Relaxed structures from a DFT study of Cr on Al's site in AlN (P63mc)

They can include metastable forms and reference structures, such as a clean host or a free molecule. Learned potentials proposed many of the starting structures, and made any amorphous part.

A periodic cell (Al149CrN150, charge +1, net moment 2 μB), relaxed in r2SCAN:
300
Lattice="15.5355 0 0 -7.7677 13.4541 0 0 0 14.9367" pbc="T T T"
Al -0.004 1.798 0
Al 3.106 1.798 0.003
Al 6.216 1.798 0
Al 9.321 1.794 0
Al 12.426 1.794 0
Al -1.553 4.481 0
Al 1.553 4.485 0
Al 4.658 4.485 0
Al 7.765 4.481 0
Al 10.873 4.474 0.001
Al -3.109 7.142 0.013
Al 9.321 7.142 0.013
Al 0.002 7.174 0.003
Al 3.106 7.174 0
Al 6.209 7.174 0.003
Al -1.526 9.884 0.013
Al 1.557 9.867 0
Al 4.655 9.867 0
Al 7.737 9.884 0.013
Al -6.245 12.574 0.013
Al -3.079 12.574 0.013
Al 0.008 12.563 0.001
Al 3.106 12.558 0
Al 6.203 12.563 0.001
N -0.001 1.794 1.899
N 3.106 1.793 1.901
N 6.213 1.794 1.899
N 9.32 1.794 1.9
N 12.427 1.794 1.9
N -1.555 4.485 1.899
N 1.552 4.485 1.9
N 4.66 4.485 1.9
N 7.767 4.485 1.899
N 10.873 4.485 1.9
N -3.109 7.173 1.901
N -0.002 7.176 1.901
N 3.106 7.176 1.9
N 6.214 7.176 1.901
N 9.32 7.173 1.901
N -4.662 9.867 1.858
N -1.553 9.868 1.901
N 1.552 9.867 1.899
N 4.66 9.867 1.899
N 7.765 9.868 1.901
N -6.218 12.558 1.901
N -3.106 12.558 1.901
N -0.002 12.557 1.9
N 3.106 12.557 1.9
N 6.213 12.557 1.9
Al 1.551 0.905 2.495
Al 4.661 0.905 2.495
Al 7.768 0.899 2.492
Al 10.873 0.897 2.491
Al 13.979 0.899 2.492
Al -0.001 3.588 2.491
Al 3.106 3.59 2.491
Al 6.212 3.588 2.491
Al 9.319 3.586 2.492
Al 12.427 3.586 2.492
Al -1.549 6.273 2.495
Al 1.554 6.278 2.491
Al 4.658 6.278 2.491
Al 7.76 6.273 2.495
Al 10.873 6.271 2.499
Al -3.086 8.957 2.492
Al 0.006 8.967 2.495
Al 3.106 8.969 2.491
Al 6.205 8.967 2.495
Al 9.298 8.957 2.492
Al -4.662 11.686 2.492
Al -1.549 11.664 2.499
Al 1.554 11.661 2.492
Al 4.657 11.661 2.492
Al 7.76 11.664 2.499
N 1.553 0.895 4.391
N 4.659 0.895 4.391
N 7.766 0.897 4.39
N 10.873 0.897 4.39
N 13.981 0.897 4.39
N -0.002 3.588 4.39
N 3.106 3.587 4.39
N 6.213 3.588 4.39
N 9.32 3.588 4.39
N 12.427 3.588 4.39
N -1.556 6.28 4.391
N 1.552 6.279 4.39
N 4.66 6.279 4.39
N 7.768 6.28 4.391
N 10.873 6.279 4.393
N -3.114 8.973 4.382
N -0.003 8.97 4.391
N 3.106 8.97 4.39
N 6.215 8.97 4.391
N 9.326 8.973 4.382
N -4.662 11.654 4.382
N -1.555 11.66 4.393
N 1.552 11.66 4.39
N 4.66 11.66 4.39
N 7.767 11.66 4.393
Al -0.002 1.795 4.982
Al 3.106 1.796 4.982
Al 6.214 1.795 4.982
Al 9.32 1.794 4.98
Al 12.427 1.794 4.98
Al -1.555 4.484 4.982
Al 1.552 4.485 4.981
Al 4.659 4.485 4.981
Al 7.766 4.484 4.982
Al 10.873 4.482 4.983
Al -3.109 7.174 4.983
Al 0 7.175 4.982
Al 3.106 7.176 4.981
Al 6.211 7.175 4.982
Al 9.32 7.174 4.983
Al -4.662 9.866 4.99
Al -1.553 9.868 4.983
Al 1.553 9.867 4.982
Al 4.658 9.867 4.982
Al 7.765 9.868 4.983
Al -6.217 12.558 4.983
Al -3.107 12.558 4.983
Al 0.001 12.559 4.982
Al 3.106 12.558 4.98
Al 6.21 12.559 4.982
N -0.001 1.794 6.881
N 3.106 1.794 6.881
N 6.213 1.794 6.881
N 9.32 1.794 6.88
N 12.427 1.794 6.88
N -1.555 4.485 6.881
N 1.552 4.485 6.88
N 4.659 4.485 6.88
N 7.767 4.485 6.881
N 10.873 4.486 6.881
N -3.109 7.178 6.882
N -0.002 7.176 6.881
N 3.106 7.176 6.88
N 6.213 7.176 6.881
N 9.32 7.178 6.882
N -4.662 9.867 6.886
N -1.557 9.866 6.882
N 1.552 9.867 6.881
N 4.66 9.867 6.881
N 7.768 9.866 6.882
N -6.214 12.556 6.882
N -3.11 12.556 6.882
N -0.002 12.557 6.881
N 3.106 12.557 6.88
N 6.213 12.557 6.881
Al 1.552 0.899 7.469
Al 4.659 0.899 7.469
Al 7.767 0.898 7.469
Al 10.873 0.897 7.469
Al 13.98 0.898 7.469
Al -0.001 3.588 7.469
Al 3.106 3.589 7.469
Al 6.212 3.588 7.469
Al 9.32 3.587 7.469
Al 12.427 3.587 7.469
Al -1.553 6.278 7.469
Al 1.553 6.278 7.469
Al 4.658 6.278 7.469
Al 7.765 6.278 7.469
Al 10.873 6.277 7.469
Al -3.107 8.969 7.474
Al 0 8.969 7.469
Al 3.106 8.969 7.469
Al 6.211 8.969 7.469
Al 9.318 8.969 7.474
Al -4.662 11.662 7.474
Al -1.554 11.661 7.469
Al 1.553 11.661 7.469
Al 4.658 11.661 7.469
Al 7.765 11.661 7.469
N 1.552 0.897 9.371
N 4.659 0.897 9.371
N 7.766 0.897 9.37
N 10.873 0.897 9.369
N 13.981 0.897 9.37
N -0.001 3.588 9.37
N 3.106 3.588 9.369
N 6.213 3.588 9.37
N 9.32 3.588 9.37
N 12.427 3.588 9.37
N -1.555 6.279 9.371
N 1.552 6.279 9.369
N 4.659 6.279 9.369
N 7.766 6.279 9.371
N 10.873 6.279 9.372
N -3.108 8.969 9.378
N -0.001 8.97 9.371
N 3.106 8.969 9.37
N 6.213 8.97 9.371
N 9.32 8.969 9.378
N -4.662 11.661 9.378
N -1.555 11.66 9.372
N 1.552 11.66 9.37
N 4.659 11.66 9.37
N 7.766 11.66 9.372
Al -4.662 9.867 9.949
Al -0.003 1.795 9.957
Al 3.106 1.796 9.957
Al 6.214 1.795 9.957
Al 9.321 1.794 9.957
Al 12.426 1.794 9.957
Al -1.554 4.483 9.957
Al 1.553 4.485 9.957
Al 4.659 4.485 9.957
Al 7.766 4.483 9.957
Al 10.873 4.481 9.957
Al -3.107 7.17 9.955
Al 0 7.175 9.957
Al 3.106 7.175 9.957
Al 6.211 7.175 9.957
Al 9.319 7.17 9.955
Al -1.55 9.868 9.955
Al 1.554 9.867 9.957
Al 4.658 9.867 9.957
Al 7.761 9.868 9.955
Al -6.219 12.561 9.955
Al -3.105 12.561 9.955
Al 0.002 12.559 9.957
Al 3.106 12.558 9.957
Al 6.21 12.559 9.957
N -0.001 1.794 11.859
N 3.106 1.794 11.859
N 6.213 1.794 11.859
N 9.32 1.794 11.858
N 12.427 1.794 11.858
N -1.555 4.485 11.859
N 1.552 4.485 11.858
N 4.659 4.485 11.858
N 7.767 4.485 11.859
N 10.873 4.484 11.859
N -3.109 7.175 11.862
N -0.002 7.176 11.859
N 3.106 7.176 11.858
N 6.213 7.176 11.859
N 9.321 7.175 11.862
N -4.662 9.867 11.868
N -1.555 9.867 11.862
N 1.552 9.867 11.859
N 4.66 9.867 11.859
N 7.766 9.867 11.862
N -6.216 12.557 11.862
N -3.108 12.557 11.862
N -0.001 12.558 11.859
N 3.106 12.558 11.858
N 6.212 12.558 11.859
Al 1.552 0.903 12.444
Al 4.66 0.903 12.444
Al 7.768 0.899 12.446
Al 10.873 0.897 12.446
Al 13.979 0.899 12.446
Al 0 3.588 12.445
Al 3.106 3.59 12.446
Al 6.212 3.588 12.445
Al 9.319 3.586 12.446
Al 12.428 3.586 12.446
Al -1.551 6.275 12.444
Al 1.554 6.278 12.446
Al 4.658 6.278 12.446
Al 7.762 6.275 12.444
Al 10.873 6.272 12.444
Al -3.103 8.966 12.41
Al 0.004 8.967 12.444
Al 3.106 8.969 12.445
Al 6.208 8.967 12.444
Al 9.314 8.966 12.41
Al -4.662 11.667 12.41
Al -1.549 11.664 12.444
Al 1.554 11.661 12.446
Al 4.657 11.661 12.446
Al 7.761 11.664 12.444
N 1.555 0.894 14.347
N 4.657 0.894 14.347
N 7.765 0.898 14.347
N 10.873 0.897 14.347
N 13.981 0.898 14.347
N 0 3.589 14.346
N 3.106 3.587 14.347
N 6.212 3.589 14.346
N 9.319 3.588 14.347
N 12.428 3.588 14.347
N -1.556 6.282 14.347
N 1.552 6.279 14.347
N 4.66 6.279 14.347
N 7.767 6.282 14.347
N 10.873 6.276 14.347
N -3.114 8.973 14.349
N -0.005 8.969 14.347
N 3.106 8.968 14.346
N 6.217 8.969 14.347
N 9.326 8.973 14.349
N -4.662 11.654 14.349
N -1.553 11.662 14.347
N 1.552 11.659 14.347
N 4.659 11.659 14.347
N 7.764 11.662 14.347
Cr -4.662 9.867 14.9

A periodic cell (Al149CrN150, net moment 3 μB), relaxed in r2SCAN:
300
Lattice="15.5355 0 0 -7.7677 13.4541 0 0 0 14.9367" pbc="T T T"
Al -0.004 1.802 0.003
Al 3.11 1.8 0
Al 6.222 1.803 0.004
Al 9.325 1.791 0.002
Al 12.43 1.791 0.001
Al -1.555 4.484 0.002
Al 1.551 4.487 0.001
Al 4.66 4.485 0.001
Al 7.764 4.473 0.004
Al 10.875 4.476 0.001
Al 9.307 7.139 0.01
Al -3.114 7.163 0.005
Al -0.005 7.178 0
Al 3.103 7.176 0.001
Al 6.211 7.169 0
Al -1.547 9.877 0.004
Al 1.553 9.868 0.002
Al 4.652 9.865 0.003
Al 7.743 9.856 0.006
Al -6.218 12.584 0.006
Al -3.084 12.589 0.01
Al 0.006 12.56 0.001
Al 3.11 12.557 0.001
Al 6.217 12.555 0.001
N -0.002 1.797 1.903
N 3.107 1.796 1.902
N 6.218 1.797 1.905
N 9.323 1.792 1.902
N 12.429 1.792 1.902
N -1.555 4.485 1.902
N 1.551 4.486 1.901
N 4.66 4.485 1.902
N 7.767 4.48 1.904
N 10.875 4.482 1.902
N -3.111 7.173 1.902
N -0.003 7.177 1.901
N 3.105 7.176 1.901
N 6.212 7.174 1.902
N 9.316 7.163 1.907
N -4.67 9.872 1.906
N -1.554 9.87 1.902
N 1.552 9.867 1.902
N 4.657 9.866 1.903
N 7.761 9.865 1.903
N -6.217 12.564 1.903
N -3.1 12.568 1.907
N 0.002 12.558 1.902
N 3.108 12.557 1.902
N 6.215 12.556 1.901
Al 1.553 0.902 2.493
Al 4.663 0.904 2.495
Al 7.769 0.898 2.492
Al 10.876 0.896 2.491
Al 13.982 0.896 2.491
Al -0.002 3.59 2.492
Al 3.105 3.59 2.49
Al 6.213 3.588 2.494
Al 9.321 3.585 2.492
Al 12.428 3.586 2.491
Al -1.556 6.279 2.491
Al 1.551 6.28 2.49
Al 4.658 6.278 2.49
Al 7.762 6.273 2.495
Al 10.873 6.275 2.494
Al -3.11 8.97 2.478
Al -0.002 8.971 2.491
Al 3.104 8.969 2.492
Al 6.209 8.967 2.493
Al 9.314 8.961 2.482
Al -4.657 11.671 2.482
Al -1.552 11.663 2.494
Al 1.554 11.661 2.491
Al 4.661 11.66 2.491
Al 7.769 11.66 2.491
N 1.553 0.899 4.392
N 4.66 0.9 4.394
N 7.768 0.897 4.392
N 10.875 0.896 4.391
N 13.982 0.896 4.391
N -0.001 3.589 4.392
N 3.105 3.589 4.391
N 6.213 3.588 4.393
N 9.321 3.587 4.392
N 12.428 3.587 4.391
N -1.556 6.279 4.391
N 1.551 6.28 4.39
N 4.658 6.279 4.391
N 7.765 6.277 4.394
N 10.874 6.277 4.393
N -3.11 8.971 4.384
N -0.002 8.97 4.391
N 3.105 8.97 4.392
N 6.212 8.969 4.392
N 9.32 8.968 4.386
N -4.661 11.662 4.386
N -1.554 11.661 4.393
N 1.554 11.661 4.391
N 4.661 11.66 4.391
N 7.768 11.66 4.391
Al -0.001 1.795 4.981
Al 3.106 1.796 4.981
Al 6.215 1.795 4.981
Al 9.322 1.793 4.981
Al 12.429 1.793 4.98
Al -1.555 4.485 4.98
Al 1.552 4.486 4.98
Al 4.659 4.485 4.981
Al 7.767 4.484 4.981
Al 10.874 4.483 4.98
Al -3.109 7.178 4.978
Al -0.002 7.176 4.979
Al 3.105 7.176 4.98
Al 6.212 7.175 4.981
Al 9.32 7.176 4.979
Al -4.663 9.867 4.975
Al -1.557 9.866 4.978
Al 1.552 9.867 4.98
Al 4.659 9.866 4.981
Al 7.767 9.865 4.979
Al -6.214 12.558 4.979
Al -3.108 12.558 4.979
Al 0.001 12.558 4.98
Al 3.107 12.557 4.98
Al 6.214 12.557 4.98
N -0.001 1.794 6.88
N 3.106 1.795 6.88
N 6.215 1.794 6.88
N 9.322 1.793 6.88
N 12.429 1.793 6.88
N -1.555 4.485 6.88
N 1.553 4.486 6.88
N 4.659 4.485 6.88
N 7.767 4.484 6.88
N 10.875 4.484 6.88
N -3.108 7.178 6.88
N -0.001 7.176 6.879
N 3.106 7.176 6.88
N 6.212 7.175 6.88
N 9.32 7.177 6.881
N -4.662 9.867 6.879
N -1.557 9.866 6.88
N 1.552 9.867 6.88
N 4.66 9.866 6.88
N 7.768 9.865 6.881
N -6.214 12.557 6.881
N -3.109 12.557 6.881
N 0 12.557 6.88
N 3.107 12.557 6.88
N 6.214 12.557 6.88
Al 1.553 0.898 7.469
Al 4.66 0.898 7.467
Al 7.768 0.897 7.469
Al 10.875 0.896 7.469
Al 13.982 0.896 7.469
Al -0.001 3.589 7.469
Al 3.106 3.589 7.47
Al 6.213 3.588 7.469
Al 9.321 3.587 7.469
Al 12.428 3.587 7.469
Al -1.555 6.279 7.468
Al 1.552 6.279 7.469
Al 4.659 6.279 7.47
Al 7.766 6.278 7.467
Al 10.874 6.278 7.466
Al -3.111 8.971 7.472
Al -0.001 8.969 7.468
Al 3.106 8.969 7.469
Al 6.213 8.969 7.469
Al 9.322 8.97 7.472
Al -4.661 11.659 7.472
Al -1.553 11.661 7.466
Al 1.554 11.66 7.469
Al 4.661 11.66 7.469
Al 7.768 11.66 7.469
N 1.554 0.898 9.369
N 4.66 0.899 9.366
N 7.768 0.897 9.368
N 10.875 0.896 9.369
N 13.982 0.896 9.369
N -0.001 3.589 9.369
N 3.106 3.589 9.37
N 6.213 3.588 9.368
N 9.321 3.587 9.368
N 12.429 3.587 9.369
N -1.554 6.279 9.367
N 1.552 6.279 9.37
N 4.659 6.279 9.37
N 7.765 6.277 9.366
N 10.874 6.276 9.365
N -3.112 8.972 9.378
N -0.001 8.969 9.367
N 3.106 8.969 9.369
N 6.213 8.968 9.369
N 9.323 8.97 9.377
N -4.661 11.658 9.377
N -1.552 11.661 9.365
N 1.554 11.66 9.369
N 4.661 11.66 9.369
N 7.768 11.66 9.369
Al -0.001 1.795 9.958
Al 3.107 1.795 9.959
Al 6.215 1.795 9.957
Al 9.322 1.793 9.958
Al 12.429 1.793 9.958
Al -1.554 4.485 9.958
Al 1.552 4.486 9.959
Al 4.66 4.485 9.959
Al 7.767 4.483 9.957
Al 10.875 4.482 9.957
Al -3.109 7.172 9.955
Al -0.002 7.176 9.958
Al 3.106 7.176 9.959
Al 6.213 7.174 9.959
Al 9.32 7.169 9.953
Al -4.664 9.868 9.975
Al -1.552 9.869 9.955
Al 1.553 9.867 9.958
Al 4.659 9.866 9.958
Al 7.764 9.866 9.958
Al -6.216 12.56 9.958
Al -3.103 12.561 9.954
Al 0.001 12.558 9.957
Al 3.108 12.557 9.959
Al 6.214 12.557 9.96
N 9.319 7.162 11.849
N -3.097 12.566 11.849
N -0.001 1.796 11.857
N 3.108 1.795 11.859
N 6.218 1.796 11.856
N 9.323 1.792 11.858
N 12.43 1.792 11.858
N -1.555 4.484 11.857
N 1.552 4.486 11.859
N 4.66 4.485 11.859
N 7.768 4.48 11.856
N 10.875 4.48 11.857
N -3.11 7.17 11.853
N -0.003 7.177 11.859
N 3.105 7.176 11.859
N 6.213 7.173 11.859
N -4.668 9.871 11.901
N -1.551 9.871 11.853
N 1.553 9.867 11.857
N 4.658 9.866 11.857
N 7.761 9.866 11.857
N -6.217 12.563 11.856
N 0.003 12.559 11.857
N 3.109 12.556 11.859
N 6.216 12.556 11.86
Al 1.552 0.904 12.448
Al 7.769 0.898 12.447
Al 10.876 0.896 12.448
Al 13.983 0.896 12.448
Al -0.001 3.589 12.448
Al 3.106 3.59 12.449
Al 6.214 3.588 12.448
Al 9.321 3.585 12.447
Al 12.429 3.586 12.448
Al -1.555 6.277 12.449
Al 1.551 6.28 12.449
Al 4.658 6.278 12.449
Al 10.873 6.273 12.447
Al 9.299 8.948 12.442
Al -3.095 8.962 12.438
Al 0 8.971 12.449
Al 3.105 8.969 12.448
Al 6.208 8.967 12.448
Al -4.653 11.691 12.442
Al -1.55 11.664 12.447
Al 1.555 11.661 12.448
Al 4.661 11.659 12.448
Al 7.77 11.659 12.449
Al 4.666 0.904 12.45
Al 7.764 6.271 12.45
N 1.547 0.916 14.348
N 4.675 0.922 14.349
N 7.772 0.899 14.349
N 10.877 0.895 14.348
N 13.984 0.895 14.349
N -0.002 3.592 14.348
N 3.105 3.593 14.348
N 6.213 3.589 14.347
N 9.321 3.583 14.349
N 12.429 3.584 14.348
N -1.555 6.273 14.348
N 1.55 6.281 14.348
N 4.655 6.278 14.348
N 7.753 6.254 14.349
N 10.871 6.267 14.347
N -3.057 8.939 14.331
N 9.238 8.889 14.334
N 0.003 8.973 14.348
N 3.103 8.969 14.348
N 6.196 8.965 14.348
N -1.547 11.669 14.347
N 1.557 11.661 14.348
N 4.663 11.659 14.349
N -4.635 11.775 14.333
N 7.776 11.655 14.351
Cr -4.686 9.882 14.864

A periodic cell (Al149CrN150, charge -1, net moment 4 μB), relaxed in r2SCAN:
300
Lattice="15.5355 0 0 -7.7677 13.4541 0 0 0 14.9367" pbc="T T T"
Al -0.001 1.794 0
Al 3.106 1.796 0.002
Al 6.213 1.794 0
Al 9.319 1.803 -0.001
Al 12.429 1.803 -0.001
Al -1.549 4.49 0.004
Al 1.555 4.484 0.002
Al 4.658 4.484 0.002
Al 7.761 4.49 0.004
Al -3.107 7.175 0.001
Al -0.003 7.168 0.004
Al 3.106 7.176 0
Al 6.215 7.168 0.004
Al 9.32 7.175 0.001
Al -4.661 9.868 0.001
Al 1.546 9.861 -0.001
Al 4.667 9.861 -0.001
Al -6.207 12.56 0.004
Al -3.115 12.56 0.004
Al -0.009 12.554 -0.001
Al 6.222 12.554 -0.001
N 0.001 1.795 1.903
N 3.106 1.796 1.904
N 6.211 1.795 1.903
N 9.315 1.802 1.907
N 12.433 1.802 1.907
N -1.55 4.488 1.906
N 1.554 4.484 1.904
N 4.659 4.484 1.904
N 7.763 4.488 1.906
N 10.874 4.486 1.902
N -3.107 7.175 1.903
N -0.001 7.171 1.906
N 3.106 7.173 1.903
N 6.214 7.171 1.906
N 9.32 7.175 1.903
N -4.661 9.867 1.903
N -1.556 9.866 1.902
N 1.549 9.858 1.907
N 4.664 9.858 1.907
N 7.768 9.866 1.902
N -6.21 12.559 1.906
N -3.112 12.559 1.906
N -0.011 12.558 1.907
N 6.223 12.558 1.907
N 3.106 12.557 2.01
Al 1.552 0.898 2.491
Al 4.66 0.898 2.491
Al 7.771 0.895 2.488
Al 10.874 0.898 2.487
Al 13.978 0.895 2.488
Al 0 3.587 2.491
Al 3.106 3.588 2.492
Al 6.213 3.587 2.491
Al 9.32 3.588 2.489
Al 12.429 3.588 2.489
Al -1.554 6.279 2.493
Al 1.554 6.279 2.491
Al 4.659 6.279 2.491
Al 7.767 6.279 2.493
Al 10.874 6.278 2.488
Al -3.107 8.97 2.488
Al -0.001 8.968 2.489
Al 3.106 8.974 2.488
Al 6.213 8.968 2.489
Al 9.32 8.97 2.488
Al -4.661 11.66 2.493
Al -1.555 11.661 2.489
Al 1.552 11.66 2.487
Al 4.661 11.66 2.487
Al 7.768 11.661 2.489
N 1.554 0.898 4.392
N 4.659 0.898 4.392
N 7.766 0.898 4.394
N 10.874 0.91 4.4
N 13.983 0.898 4.394
N 0 3.589 4.392
N 3.106 3.588 4.392
N 6.212 3.589 4.392
N 9.319 3.592 4.392
N 12.429 3.592 4.392
N -1.555 6.279 4.393
N 1.553 6.277 4.392
N 4.66 6.277 4.392
N 7.768 6.279 4.393
N 10.874 6.28 4.39
N -3.109 8.969 4.39
N -0.004 8.966 4.392
N 3.106 8.968 4.394
N 6.217 8.966 4.392
N 9.322 8.969 4.39
N -4.661 11.659 4.393
N -1.559 11.659 4.392
N 1.542 11.654 4.4
N 4.671 11.654 4.4
N 7.772 11.659 4.392
Al -0.001 1.794 4.978
Al 3.106 1.794 4.98
Al 6.214 1.794 4.978
Al 9.321 1.796 4.979
Al 12.427 1.796 4.979
Al -1.554 4.485 4.979
Al 1.553 4.485 4.98
Al 4.66 4.485 4.98
Al 7.767 4.485 4.979
Al 10.874 4.486 4.978
Al -3.108 7.176 4.98
Al -0.001 7.175 4.979
Al 3.106 7.176 4.978
Al 6.214 7.175 4.979
Al 9.321 7.176 4.98
Al -4.661 9.866 4.98
Al -1.555 9.866 4.978
Al 1.551 9.866 4.979
Al 4.662 9.866 4.979
Al 7.768 9.866 4.978
Al -6.214 12.557 4.979
Al -3.108 12.557 4.979
Al -0.002 12.556 4.979
Al 3.106 12.557 4.956
Al 6.215 12.556 4.979
N 0.002 1.795 6.878
N 3.106 1.795 6.88
N 6.211 1.795 6.878
N 9.319 1.796 6.881
N 12.429 1.796 6.881
N -1.553 4.486 6.879
N 1.553 4.485 6.88
N 4.659 4.485 6.88
N 7.766 4.486 6.879
N 10.874 4.487 6.878
N -3.108 7.176 6.88
N -0.001 7.174 6.879
N 3.106 7.173 6.878
N 6.214 7.174 6.879
N 9.321 7.176 6.88
N -4.661 9.866 6.88
N -1.556 9.865 6.878
N 1.552 9.864 6.881
N 4.661 9.864 6.881
N 7.769 9.865 6.878
N -6.214 12.558 6.879
N -3.109 12.558 6.879
N -0.003 12.557 6.881
N 3.106 12.557 6.868
N 6.216 12.557 6.881
Al 1.553 0.897 7.469
Al 4.66 0.897 7.469
Al 7.766 0.898 7.465
Al 10.874 0.893 7.465
Al 13.982 0.898 7.465
Al -0.001 3.588 7.469
Al 3.106 3.588 7.47
Al 6.214 3.588 7.469
Al 9.321 3.589 7.467
Al 12.427 3.589 7.467
Al -1.554 6.279 7.469
Al 1.553 6.279 7.469
Al 4.66 6.279 7.469
Al 7.767 6.279 7.469
Al 10.874 6.278 7.471
Al -3.108 8.97 7.471
Al -0.002 8.969 7.467
Al 3.106 8.968 7.465
Al 6.214 8.969 7.467
Al 9.32 8.97 7.471
Al -4.661 11.66 7.469
Al -1.555 11.66 7.467
Al 1.557 11.663 7.465
Al 4.656 11.663 7.465
Al 7.768 11.66 7.467
N 1.554 0.897 9.368
N 4.659 0.897 9.368
N 7.763 0.899 9.36
N 10.874 0.894 9.368
N 13.985 0.899 9.36
N 0 3.588 9.368
N 3.106 3.588 9.369
N 6.213 3.588 9.368
N 9.321 3.591 9.364
N 12.427 3.591 9.364
N -1.555 6.279 9.368
N 1.553 6.278 9.368
N 4.66 6.278 9.368
N 7.768 6.279 9.368
N 10.874 6.279 9.371
N -3.108 8.969 9.371
N -0.004 8.968 9.364
N 3.106 8.965 9.36
N 6.217 8.968 9.364
N 9.321 8.969 9.371
N -4.661 11.66 9.368
N -1.557 11.658 9.364
N 1.556 11.662 9.368
N 4.657 11.662 9.368
N 7.77 11.658 9.364
Al -0.001 1.794 9.959
Al 3.106 1.793 9.96
Al 6.214 1.794 9.959
Al 9.318 1.795 9.952
Al 12.43 1.795 9.952
Al -1.555 4.485 9.959
Al 1.552 4.485 9.96
Al 4.66 4.485 9.96
Al 7.768 4.485 9.959
Al 10.874 4.483 9.962
Al -3.108 7.175 9.961
Al -0.001 7.176 9.959
Al 3.106 7.176 9.959
Al 6.214 7.176 9.959
Al 9.32 7.175 9.961
Al -4.661 9.867 9.961
Al -1.553 9.867 9.962
Al 1.554 9.864 9.952
Al 4.659 9.864 9.952
Al 7.766 9.867 9.962
Al -6.215 12.557 9.959
Al -3.107 12.557 9.959
Al -0.003 12.559 9.952
Al 3.106 12.557 9.981
Al 6.215 12.559 9.952
N 9.309 1.801 11.84
N 12.439 1.801 11.84
N 1.552 9.853 11.84
N 4.661 9.853 11.84
N -0.013 12.564 11.84
N 6.226 12.564 11.84
N 0.003 1.796 11.856
N 3.106 1.795 11.858
N 6.21 1.796 11.856
N -1.552 4.487 11.856
N 1.554 4.484 11.858
N 4.659 4.484 11.858
N 7.765 4.487 11.856
N 10.874 4.484 11.861
N -3.108 7.176 11.86
N -0.001 7.173 11.856
N 3.106 7.171 11.856
N 6.214 7.173 11.856
N 9.32 7.176 11.86
N -4.661 9.867 11.86
N -1.553 9.867 11.861
N 7.766 9.867 11.861
N -6.212 12.559 11.856
N -3.111 12.559 11.856
N 3.106 12.557 11.896
Al 1.553 0.897 12.449
Al 4.66 0.897 12.449
Al 7.768 0.896 12.447
Al 13.98 0.896 12.447
Al -0.001 3.588 12.449
Al 3.106 3.588 12.449
Al 6.214 3.588 12.449
Al 1.553 6.279 12.449
Al 4.66 6.279 12.449
Al 3.106 8.971 12.447
Al 10.874 0.926 12.455
Al 9.317 3.586 12.456
Al 12.431 3.586 12.456
Al -1.553 6.278 12.451
Al 7.766 6.278 12.451
Al 10.874 6.277 12.452
Al -3.106 8.97 12.452
Al 0.003 8.968 12.456
Al 6.21 8.968 12.456
Al 9.319 8.97 12.452
Al 1.528 11.646 12.455
Al 4.685 11.646 12.455
Al -4.661 11.662 12.451
Al -1.554 11.664 12.456
Al 7.767 11.664 12.456
N 1.557 0.9 14.35
N 4.656 0.9 14.35
N 7.757 0.903 14.344
N 13.991 0.903 14.344
N 10.874 1.074 14.301
N 0.004 3.59 14.35
N 3.106 3.588 14.349
N 6.208 3.59 14.35
N -1.554 6.278 14.35
N 1.553 6.273 14.35
N 4.659 6.273 14.35
N 7.766 6.278 14.35
N 3.106 8.958 14.344
N 1.4 11.572 14.301
N 4.813 11.572 14.301
N -4.661 11.661 14.35
N 9.302 3.613 14.351
N 12.446 3.613 14.351
N 10.874 6.281 14.351
N -0.013 8.941 14.351
N 6.226 8.941 14.351
N -3.11 8.968 14.351
N 9.322 8.968 14.351
N -1.585 11.664 14.351
N 7.798 11.664 14.351
Al 10.874 4.479 14.934
Al -1.55 9.869 14.934
Al 7.762 9.869 14.934
Cr 3.106 12.557 14.924
